Relaxed structures: amorphous Al0.7Sn0.3O1.2N0.3 on GaN

The learned potential PET-MAD made the insulator by melting and quenching. DFT then relaxed each cell, the stacks only partly.

A periodic stack with two interfaces, and hydrogen caps where the channel is cut (Al35Ga120H18N137O66Sn15), relaxed in r2SCAN:
391
Lattice="9.5674 5.5237 0 -9.5674 5.5237 0 0 0 46.3739" pbc="T T T"
Ga 3.187 5.55 0.079
Ga -0.002 5.552 0.052
Ga 1.582 8.296 0.062
Ga 4.781 8.283 0.113
Ga 0.015 11.032 0.059
N -3.174 1.841 0.636
N 0.037 1.845 0.598
N 3.188 1.844 0.587
N -7.938 4.63 0.636
N 1.594 4.6 0.623
N 4.796 4.595 0.579
N -3.199 7.355 0.611
N -4.789 4.592 0.695
N -1.575 4.623 0.663
N -0.008 7.384 0.685
N 3.178 7.378 0.714
N -1.583 10.116 0.669
Ga -3.182 1.84 2.59
Ga 0.008 1.847 2.567
Ga 3.187 1.844 2.564
Ga -7.964 4.61 2.597
Ga -4.783 4.607 2.617
Ga -1.595 4.607 2.597
Ga 1.59 4.598 2.588
Ga 4.791 4.598 2.572
Ga -3.189 7.364 2.566
Ga -0.006 7.37 2.611
Ga 3.186 7.37 2.635
Ga -1.596 10.121 2.602
N 0 0 3.237
N -4.784 2.762 3.237
N -1.595 2.762 3.237
N 1.595 2.762 3.237
N 4.784 2.762 3.237
N -6.378 5.524 3.237
N -3.189 5.524 3.237
N 0 5.524 3.237
N 3.189 5.524 3.237
N 6.378 5.524 3.237
N -1.595 8.286 3.237
N 1.595 8.286 3.237
Ga 0 0 5.194
Ga -4.784 2.762 5.194
Ga -1.595 2.762 5.194
Ga 1.595 2.762 5.194
Ga 4.784 2.762 5.194
Ga -6.378 5.524 5.194
Ga -3.189 5.524 5.194
Ga 0 5.524 5.194
Ga 3.189 5.524 5.194
Ga 6.378 5.524 5.194
Ga -1.595 8.286 5.194
Ga 1.595 8.286 5.194
N -3.189 1.841 5.835
N 0 1.841 5.835
N 3.189 1.841 5.835
N -7.973 4.603 5.835
N -4.784 4.603 5.835
N -1.595 4.603 5.835
N 1.595 4.603 5.835
N 4.784 4.603 5.835
N 7.973 4.603 5.835
N -3.189 7.365 5.835
N 0 7.365 5.835
N 3.189 7.365 5.835
Ga -3.189 1.841 7.792
Ga 0 1.841 7.792
Ga 3.189 1.841 7.792
Ga -7.973 4.603 7.792
Ga -4.784 4.603 7.792
Ga -1.595 4.603 7.792
Ga 1.595 4.603 7.792
Ga 4.784 4.603 7.792
Ga 7.973 4.603 7.792
Ga -3.189 7.365 7.792
Ga 0 7.365 7.792
Ga 3.189 7.365 7.792
N 0 0 8.432
N -4.784 2.762 8.432
N -1.595 2.762 8.432
N 1.595 2.762 8.432
N 4.784 2.762 8.432
N -6.378 5.524 8.432
N -3.189 5.524 8.432
N 0 5.524 8.432
N 3.189 5.524 8.432
N 6.378 5.524 8.432
N -1.595 8.286 8.432
N 1.595 8.286 8.432
Ga 0 0 10.389
Ga -4.784 2.762 10.389
Ga -1.595 2.762 10.389
Ga 1.595 2.762 10.389
Ga 4.784 2.762 10.389
Ga -6.378 5.524 10.389
Ga -3.189 5.524 10.389
Ga 0 5.524 10.389
Ga 3.189 5.524 10.389
Ga 6.378 5.524 10.389
Ga -1.595 8.286 10.389
Ga 1.595 8.286 10.389
N -3.189 1.841 11.029
N 0 1.841 11.029
N 3.189 1.841 11.029
N -7.973 4.603 11.029
N -4.784 4.603 11.029
N -1.595 4.603 11.029
N 1.595 4.603 11.029
N 4.784 4.603 11.029
N 7.973 4.603 11.029
N -3.189 7.365 11.029
N 0 7.365 11.029
N 3.189 7.365 11.029
H -3.189 1.841 12.049
H 0 1.841 12.049
H 3.189 1.841 12.049
H -7.973 4.603 12.049
H -1.595 4.603 12.049
H 4.784 4.603 12.049
H -3.189 7.365 12.049
H 0 7.365 12.049
H 3.189 7.365 12.049
H -3.189 1.841 16.009
H 0 1.841 16.009
H 3.189 1.841 16.009
H -7.973 4.603 16.009
H -1.595 4.603 16.009
H 4.784 4.603 16.009
H -3.189 7.365 16.009
H 0 7.365 16.009
H 3.189 7.365 16.009
N -3.189 1.841 17.029
N 0 1.841 17.029
N 3.189 1.841 17.029
N -7.973 4.603 17.029
N -4.784 4.603 17.029
N -1.595 4.603 17.029
N 1.595 4.603 17.029
N 4.784 4.603 17.029
N 7.973 4.603 17.029
N -3.189 7.365 17.029
N 0 7.365 17.029
N 3.189 7.365 17.029
Ga 0 0 17.669
Ga -4.784 2.762 17.669
Ga -1.595 2.762 17.669
Ga 1.595 2.762 17.669
Ga 4.784 2.762 17.669
Ga -6.378 5.524 17.669
Ga -3.189 5.524 17.669
Ga 0 5.524 17.669
Ga 3.189 5.524 17.669
Ga 6.378 5.524 17.669
Ga -1.595 8.286 17.669
Ga 1.595 8.286 17.669
N 0 0 19.626
N -4.784 2.762 19.626
N -1.595 2.762 19.626
N 1.595 2.762 19.626
N 4.784 2.762 19.626
N -6.378 5.524 19.626
N -3.189 5.524 19.626
N 0 5.524 19.626
N 3.189 5.524 19.626
N 6.378 5.524 19.626
N -1.595 8.286 19.626
N 1.595 8.286 19.626
Ga -3.189 1.841 20.266
Ga 0 1.841 20.266
Ga 3.189 1.841 20.266
Ga -7.973 4.603 20.266
Ga -4.784 4.603 20.266
Ga -1.595 4.603 20.266
Ga 1.595 4.603 20.266
Ga 4.784 4.603 20.266
Ga 7.973 4.603 20.266
Ga -3.189 7.365 20.266
Ga 0 7.365 20.266
Ga 3.189 7.365 20.266
N -3.189 1.841 22.223
N 0 1.841 22.223
N 3.189 1.841 22.223
N -7.973 4.603 22.223
N -4.784 4.603 22.223
N -1.595 4.603 22.223
N 1.595 4.603 22.223
N 4.784 4.603 22.223
N 7.973 4.603 22.223
N -3.189 7.365 22.223
N 0 7.365 22.223
N 3.189 7.365 22.223
Ga 0 0 22.863
Ga -4.784 2.762 22.863
Ga -1.595 2.762 22.863
Ga 1.595 2.762 22.863
Ga 4.784 2.762 22.863
Ga -6.378 5.524 22.863
Ga -3.189 5.524 22.863
Ga 0 5.524 22.863
Ga 3.189 5.524 22.863
Ga 6.378 5.524 22.863
Ga -1.595 8.286 22.863
Ga 1.595 8.286 22.863
N 0 0 24.82
N -4.784 2.762 24.82
N -1.595 2.762 24.82
N 1.595 2.762 24.82
N 4.784 2.762 24.82
N -6.378 5.524 24.82
N -3.189 5.524 24.82
N 0 5.524 24.82
N 3.189 5.524 24.82
N 6.378 5.524 24.82
N -1.595 8.286 24.82
N 1.595 8.286 24.82
Ga -4.796 4.597 25.441
Ga -3.193 7.371 25.419
Ga -0.006 7.36 25.437
Ga -3.19 1.844 25.484
Ga -0.004 1.848 25.464
Ga -7.972 4.611 25.477
Ga -1.592 4.597 25.482
Ga 1.592 4.601 25.458
Ga 4.79 4.604 25.473
Ga 7.964 4.606 25.507
Ga -6.378 7.361 25.496
Ga 3.207 7.365 25.479
N -4.821 4.591 27.344
N -3.202 7.381 27.326
N -3.197 1.855 27.4
N 0.004 1.855 27.4
N 1.581 4.596 27.41
N 4.776 4.59 27.41
N -0.014 7.343 27.367
N 1.579 10.122 27.433
N -1.595 4.61 27.451
N 7.955 4.593 27.515
N -6.384 7.358 27.489
N 3.224 7.353 27.472
Ga -3.231 5.529 27.927
Ga -0.011 0.032 28.035
Ga 3.187 5.497 28.025
Ga -1.62 8.228 28.018
Ga 1.587 8.247 27.953
Ga -4.76 8.27 28.026
Ga -4.745 2.812 28.095
Ga -1.614 2.756 28.141
Ga 1.581 2.76 28.054
Ga -0.005 5.526 28.051
Ga -6.357 5.495 28.156
Ga 6.342 5.565 28.182
O -3.712 5.816 29.641
O -1.684 7.594 29.801
O 1.356 8.129 29.788
O 0.264 0.29 29.924
O -4.412 3.126 29.949
O 3.084 5.045 29.895
O 0.346 5.674 29.929
O -4.469 8.462 29.903
N -1.609 2.535 29.981
O 1.29 2.948 29.976
N -6.345 5.283 30.024
N 5.939 5.767 29.999
Al -3.215 1.927 30.535
Al 4.695 4.592 30.483
Al -0.059 1.939 30.579
Al 1.544 4.58 30.635
Al -3.296 7.284 30.635
Al -0.138 7.299 30.655
Sn 1.574 9.98 30.694
Al -4.737 4.775 30.774
O -0.074 8.942 31.451
O -3.738 5.993 31.928
O 4.61 4.457 32.249
O -2.752 8.251 32.233
O -0.537 6.503 32.33
O -0.081 2.035 32.425
O -3.136 2.066 32.392
O -5.303 3.925 32.382
O 1.614 4.525 32.432
O -7.877 4.848 32.744
O 7.823 5.219 32.707
Al 6.319 4.284 32.85
Al -1.645 1.397 33.066
Sn -2.437 6.493 33.332
Sn -0.029 9.439 33.295
Al -4.011 3.24 33.379
Al 1.059 2.882 33.604
Al -6.606 3.837 33.653
Al 3.745 4.376 33.821
Sn 0.834 5.974 33.813
O 1.538 8.009 33.802
O -2.696 4.366 33.898
O 2.867 2.811 34.031
O 5.52 4.755 34.449
O 0.148 4.089 34.512
O 2.774 5.65 34.699
O -1.957 1.395 34.844
O -3.263 7.574 34.848
N 4.356 8.375 34.756
O 0.973 1.451 34.853
O -6.39 5.155 34.938
N -0.921 6.393 34.996
N -0.787 9.73 35.086
Al -6.824 6.89 35.199
Sn -1.606 4.502 35.6
Al 6.386 5.777 35.587
Sn -0.374 0.472 36.032
Al -5.202 4.3 36.019
Sn 3.496 7.068 36.105
Sn -1.361 8.086 36.125
O -3.693 5.185 36.277
Al -4.058 6.939 36.306
O -5.723 7.216 36.468
O 5.169 6.219 36.809
O 7.451 5.386 36.976
O -1.277 3.397 37.12
O 3.715 8.852 37.317
O -2.923 7.762 37.393
O 0.022 8.118 37.435
O 0.865 0.594 37.476
O 2.447 6.782 37.769
Al 6.233 5.743 38.269
Al 0.764 6.948 38.436
Al -0.932 4.028 38.752
O 0.029 5.467 38.801
Al 3.135 8.209 38.899
Al 0.543 0.91 39.133
Al -3.204 8.232 39.091
O 5.877 4.337 39.159
O 6.701 7.063 39.281
O 0.116 2.675 39.417
O 2.836 4.207 39.436
O -2.365 4.448 39.67
O -4.14 6.856 39.732
O 1.465 8.077 39.714
O -5.764 4.138 39.846
O 2.152 1.281 39.904
O 9.004 5.319 39.866
O -1.706 7.948 40.042
Al 1.723 3.058 40.131
O 3.866 7.175 40.298
Sn -5.709 6.028 40.6
Al -1.007 9.414 40.772
Sn -2.462 5.938 40.927
Sn -2.118 1.223 41.032
Sn 3.176 5.279 41.028
Al -4.969 3.205 41.232
Al 1.67 8.138 41.45
O 7.365 4.735 41.807
N 1.827 3.679 41.87
O -4.406 4.931 41.874
O 0.199 8.946 42.056
N -0.576 1.532 42.247
O 1.817 6.534 42.177
O 3.062 8.929 42.236
N -3.648 2.3 42.258
O -5.88 7.044 42.352
N -1.446 4.849 42.485
N -3.032 7.155 42.51
N 4.431 4.601 42.553
Sn 0.058 3.406 42.921
Al 3.135 3.073 43.164
Sn -3.208 9.102 43.222
Al -4.573 6.265 43.45
Al -2.763 3.772 43.456
Sn 4.936 6.421 43.543
Al -1.731 6.346 43.739
Al -1.336 0.958 43.853
Al 1.587 6.543 43.943
Al -0.005 9.159 43.858
Al 3.154 9.208 43.966
O 1.753 2.961 44.399
N 6.577 5.528 44.408
O -4.867 8.09 44.411
N -1.518 8.225 44.412
N -1.509 2.731 44.47
O -6.062 5.328 44.48
N -3.208 5.34 44.488
O 0.069 5.815 44.533
N 1.571 8.362 44.498
O -0.141 10.83 44.534
O 3.087 5.863 44.602
O 4.557 8.243 44.591
Ga -1.57 2.805 46.341
Ga 1.613 2.777 46.255
Ga -3.207 5.476 46.347
Ga 6.429 5.517 46.343
Ga -4.783 8.26 46.315
Ga -1.6 8.283 46.329
Ga -6.328 5.532 46.351

A periodic stack with two interfaces, and hydrogen caps where the channel is cut (Al35Ga120H18N137O66Sn15), relaxed in r2SCAN:
391
Lattice="9.5674 5.5237 0 -9.5674 5.5237 0 0 0 45.9906" pbc="T T T"
Ga -1.577 2.751 0.003
Ga 1.64 2.8 0.027
Ga -6.346 5.542 0.008
Ga -3.146 5.494 0.038
Ga 3.151 5.533 0.036
Ga 6.485 5.539 0.048
Ga 4.796 2.783 0.103
Ga -1.563 8.264 0.327
N 0.043 1.801 0.556
N -7.938 4.584 0.58
N -4.774 4.56 0.61
N 4.817 4.656 0.618
N 0.026 7.326 0.634
N 3.194 7.38 0.587
N -1.495 10.117 0.634
N -3.158 1.839 0.696
N 3.21 1.854 0.706
N -1.546 4.582 0.661
N 1.555 4.624 0.662
N -3.178 7.364 0.686
Ga 0.005 1.831 2.546
Ga 1.594 10.122 2.544
Ga 3.184 1.839 2.621
Ga -3.189 1.852 2.609
Ga -4.789 4.59 2.572
Ga -1.578 4.599 2.592
Ga 1.581 4.606 2.596
Ga 4.784 4.618 2.59
Ga 7.993 4.622 2.618
Ga 0.028 7.345 2.602
Ga -3.2 7.356 2.647
Ga 3.19 7.377 2.555
N 0 0 3.237
N -4.784 2.762 3.237
N -1.595 2.762 3.237
N 1.595 2.762 3.237
N 4.784 2.762 3.237
N -6.378 5.524 3.237
N -3.189 5.524 3.237
N 0 5.524 3.237
N 3.189 5.524 3.237
N 6.378 5.524 3.237
N -1.595 8.286 3.237
N 1.595 8.286 3.237
Ga 0 0 5.194
Ga -4.784 2.762 5.194
Ga -1.595 2.762 5.194
Ga 1.595 2.762 5.194
Ga 4.784 2.762 5.194
Ga -6.378 5.524 5.194
Ga -3.189 5.524 5.194
Ga 0 5.524 5.194
Ga 3.189 5.524 5.194
Ga 6.378 5.524 5.194
Ga -1.595 8.286 5.194
Ga 1.595 8.286 5.194
N -3.189 1.841 5.835
N 0 1.841 5.835
N 3.189 1.841 5.835
N -7.973 4.603 5.835
N -4.784 4.603 5.835
N -1.595 4.603 5.835
N 1.595 4.603 5.835
N 4.784 4.603 5.835
N 7.973 4.603 5.835
N -3.189 7.365 5.835
N 0 7.365 5.835
N 3.189 7.365 5.835
Ga -3.189 1.841 7.792
Ga 0 1.841 7.792
Ga 3.189 1.841 7.792
Ga -7.973 4.603 7.792
Ga -4.784 4.603 7.792
Ga -1.595 4.603 7.792
Ga 1.595 4.603 7.792
Ga 4.784 4.603 7.792
Ga 7.973 4.603 7.792
Ga -3.189 7.365 7.792
Ga 0 7.365 7.792
Ga 3.189 7.365 7.792
N 0 0 8.432
N -4.784 2.762 8.432
N -1.595 2.762 8.432
N 1.595 2.762 8.432
N 4.784 2.762 8.432
N -6.378 5.524 8.432
N -3.189 5.524 8.432
N 0 5.524 8.432
N 3.189 5.524 8.432
N 6.378 5.524 8.432
N -1.595 8.286 8.432
N 1.595 8.286 8.432
Ga 0 0 10.389
Ga -4.784 2.762 10.389
Ga -1.595 2.762 10.389
Ga 1.595 2.762 10.389
Ga 4.784 2.762 10.389
Ga -6.378 5.524 10.389
Ga -3.189 5.524 10.389
Ga 0 5.524 10.389
Ga 3.189 5.524 10.389
Ga 6.378 5.524 10.389
Ga -1.595 8.286 10.389
Ga 1.595 8.286 10.389
N -3.189 1.841 11.029
N 0 1.841 11.029
N 3.189 1.841 11.029
N -7.973 4.603 11.029
N -4.784 4.603 11.029
N -1.595 4.603 11.029
N 1.595 4.603 11.029
N 4.784 4.603 11.029
N 7.973 4.603 11.029
N -3.189 7.365 11.029
N 0 7.365 11.029
N 3.189 7.365 11.029
H -3.189 1.841 12.049
H 0 1.841 12.049
H 3.189 1.841 12.049
H -7.973 4.603 12.049
H -1.595 4.603 12.049
H 4.784 4.603 12.049
H -3.189 7.365 12.049
H 0 7.365 12.049
H 3.189 7.365 12.049
H -3.189 1.841 16.009
H 0 1.841 16.009
H 3.189 1.841 16.009
H -7.973 4.603 16.009
H -1.595 4.603 16.009
H 4.784 4.603 16.009
H -3.189 7.365 16.009
H 0 7.365 16.009
H 3.189 7.365 16.009
N -3.189 1.841 17.029
N 0 1.841 17.029
N 3.189 1.841 17.029
N -7.973 4.603 17.029
N -4.784 4.603 17.029
N -1.595 4.603 17.029
N 1.595 4.603 17.029
N 4.784 4.603 17.029
N 7.973 4.603 17.029
N -3.189 7.365 17.029
N 0 7.365 17.029
N 3.189 7.365 17.029
Ga 0 0 17.669
Ga -4.784 2.762 17.669
Ga -1.595 2.762 17.669
Ga 1.595 2.762 17.669
Ga 4.784 2.762 17.669
Ga -6.378 5.524 17.669
Ga -3.189 5.524 17.669
Ga 0 5.524 17.669
Ga 3.189 5.524 17.669
Ga 6.378 5.524 17.669
Ga -1.595 8.286 17.669
Ga 1.595 8.286 17.669
N 0 0 19.626
N -4.784 2.762 19.626
N -1.595 2.762 19.626
N 1.595 2.762 19.626
N 4.784 2.762 19.626
N -6.378 5.524 19.626
N -3.189 5.524 19.626
N 0 5.524 19.626
N 3.189 5.524 19.626
N 6.378 5.524 19.626
N -1.595 8.286 19.626
N 1.595 8.286 19.626
Ga -3.189 1.841 20.266
Ga 0 1.841 20.266
Ga 3.189 1.841 20.266
Ga -7.973 4.603 20.266
Ga -4.784 4.603 20.266
Ga -1.595 4.603 20.266
Ga 1.595 4.603 20.266
Ga 4.784 4.603 20.266
Ga 7.973 4.603 20.266
Ga -3.189 7.365 20.266
Ga 0 7.365 20.266
Ga 3.189 7.365 20.266
N -3.189 1.841 22.223
N 0 1.841 22.223
N 3.189 1.841 22.223
N -7.973 4.603 22.223
N -4.784 4.603 22.223
N -1.595 4.603 22.223
N 1.595 4.603 22.223
N 4.784 4.603 22.223
N 7.973 4.603 22.223
N -3.189 7.365 22.223
N 0 7.365 22.223
N 3.189 7.365 22.223
Ga 0 0 22.863
Ga -4.784 2.762 22.863
Ga -1.595 2.762 22.863
Ga 1.595 2.762 22.863
Ga 4.784 2.762 22.863
Ga -6.378 5.524 22.863
Ga -3.189 5.524 22.863
Ga 0 5.524 22.863
Ga 3.189 5.524 22.863
Ga 6.378 5.524 22.863
Ga -1.595 8.286 22.863
Ga 1.595 8.286 22.863
N 0 0 24.82
N -4.784 2.762 24.82
N -1.595 2.762 24.82
N 1.595 2.762 24.82
N 4.784 2.762 24.82
N -6.378 5.524 24.82
N -3.189 5.524 24.82
N 0 5.524 24.82
N 3.189 5.524 24.82
N 6.378 5.524 24.82
N -1.595 8.286 24.82
N 1.595 8.286 24.82
Ga 7.969 4.604 25.437
Ga -3.188 1.845 25.468
Ga -0.001 1.849 25.469
Ga 3.178 1.839 25.477
Ga -4.789 4.609 25.473
Ga -1.591 4.611 25.484
Ga 1.596 4.605 25.483
Ga 4.771 4.603 25.47
Ga -3.2 7.365 25.485
Ga 0.005 7.365 25.479
Ga 3.185 7.364 25.477
Ga 1.594 10.12 25.462
N 3.131 1.826 27.425
N -3.194 1.851 27.428
N -0.019 1.855 27.424
N -4.816 4.622 27.415
N -1.59 4.631 27.435
N 1.59 4.607 27.428
N 4.737 4.606 27.409
N 7.941 4.614 27.366
N -0.008 7.372 27.431
N 3.176 7.371 27.425
N 1.559 10.112 27.392
N -3.235 7.383 27.454
Ga -4.806 2.777 28.016
Ga 6.343 5.512 27.99
Ga 9.535 5.521 27.976
Ga -1.621 8.306 28
Ga -1.592 2.785 28.066
Ga 1.565 2.773 28.092
Ga 4.709 2.763 28.076
Ga -6.429 5.507 28.065
Ga -3.212 5.544 28.107
Ga 0.011 5.535 28.081
Ga 3.165 5.542 28.127
Ga 1.595 8.294 28.117
O 6.301 5.202 29.821
O 9.466 5.523 29.833
O -1.47 8.418 29.84
O -4.683 2.808 29.897
O 4.273 2.82 29.876
O -1.691 2.888 29.936
O 1.29 2.998 29.949
O -3.251 5.332 29.897
O -6.771 5.489 29.887
N 3.119 5.571 30.05
O 0.314 5.682 29.951
N 1.675 8.404 30.044
Al -3.213 3.723 30.485
Al 1.578 4.571 30.84
Al 1.347 10.267 30.804
Sn -0.036 7.486 30.891
Sn 4.696 4.507 30.965
Sn 7.872 4.718 31.075
Sn 3.348 7.481 31.053
Sn -0.139 2.107 31.287
Sn -6.073 6.81 31.384
O -3.277 8.988 31.816
O 0.015 9.374 31.83
N -8.172 6.328 31.983
N -1.658 0.96 32.133
O 0.326 4.081 32.126
O 4.903 6.411 32.096
O -3.351 3.479 32.203
O 3.097 3.993 32.22
O 2.914 8.995 32.462
O 2.121 6.456 32.608
N -0.982 6.838 32.682
Al 6.362 7.246 32.721
Al -2.763 7.644 32.982
O -3.732 6.174 33.412
Al -0.174 5.232 33.514
Al 2.759 5.067 33.571
Al -3.266 4.387 33.744
Al -8.492 5.916 33.749
Sn 1.717 8.184 33.834
N -0.191 7.217 33.988
O -1.539 4.403 34.283
N -2.492 8.933 34.292
O -3.119 2.318 34.397
O 0.565 9.858 34.406
O 1.311 4.822 34.589
Al -5.232 6.167 34.603
O 0.152 1.609 34.655
O -7.035 6.292 34.748
O 4.081 5.343 34.78
O -4.661 4.466 34.931
Al -0.834 8.806 34.888
Sn 5.471 3.824 35.325
O -4.957 7.648 35.39
Sn -1.472 2.587 35.491
N 2.379 7.788 35.767
Al 1.435 1.86 35.949
Al 3.678 6.527 36.15
Al 1.263 4.543 36.388
Al -4.374 3.662 36.518
O 2.471 3.142 36.619
O 0.089 3.179 36.581
O -2.606 3.959 36.708
O 7.777 6.409 36.669
N -0.679 8.89 36.785
O 5.059 7.372 36.903
O -0.02 5.777 37.062
O 2.719 5.466 37.186
O -8.495 6.088 37.18
Sn 0.93 7.662 37.227
N 5.517 4.253 37.327
Al -1.762 5.406 37.329
O -2.709 6.943 37.252
Al -0.514 10.744 37.317
O -5.172 4.954 37.513
Al 3.62 3.829 37.824
Al 6.38 5.901 37.781
Al -2.351 8.734 37.946
Sn -6.937 5.733 38.501
O 7.826 4.871 38.557
Sn -4.047 6.357 38.729
N -5.69 7.544 38.682
O 1.487 9.587 38.773
O -2.4 5.171 39.065
O 1.104 7.119 39.286
O 5.735 6.211 39.443
O -2.663 7.969 39.586
N 2.938 4.438 39.654
O 1.512 1.637 39.824
O -1.706 2.651 39.895
O -5.545 5.249 40.011
O 0.227 4.144 40.123
Al 1.337 5.492 40.13
Al 3.022 2.589 40.239
Al 1.089 8.69 40.219
Al 0.006 2.382 40.332
Al -1.488 4.575 40.449
Al -3.174 1.939 40.489
Sn 4.111 5.756 40.691
O 4.631 7.92 40.853
Al -1.722 7.746 41.042
Al -5.689 3.981 41.211
O -0.866 6.181 41.201
O -0.306 8.841 41.376
O 2.114 9.395 41.52
O 1.987 6.16 41.639
O 0.002 1.876 42.027
N 3.382 2.22 42.048
O -2.158 4.249 42.041
O 6.851 6.914 42.091
N 4.704 5.01 42.407
O -2.727 7.279 42.416
O -4.698 4.595 42.467
Al -1.625 5.785 42.924
Al 0.784 9.365 42.854
Sn 1.748 1.343 43.061
Al -1.283 1.247 43.221
Sn -4.568 6.571 43.15
Al 3.559 3.825 43.332
Al 5.631 6.304 43.255
Al -3.276 3.726 43.362
Al 1.547 6.376 43.358
N -9.345 5.512 43.78
O -0.083 5.686 43.95
N 1.361 8.095 43.979
O 5.173 7.908 44.069
O -1.706 2.75 44.163
O 1.918 2.985 44.187
N -3.055 5.441 44.2
O 2.826 5.395 44.202
O -6.33 5.877 44.172
O 4.78 2.84 44.269
O 6.947 5.692 44.261
Ga -9.472 5.484 45.787
Ga 1.6 8.286 45.809
Ga -0.028 5.506 45.878
Ga 4.825 8.221 45.933
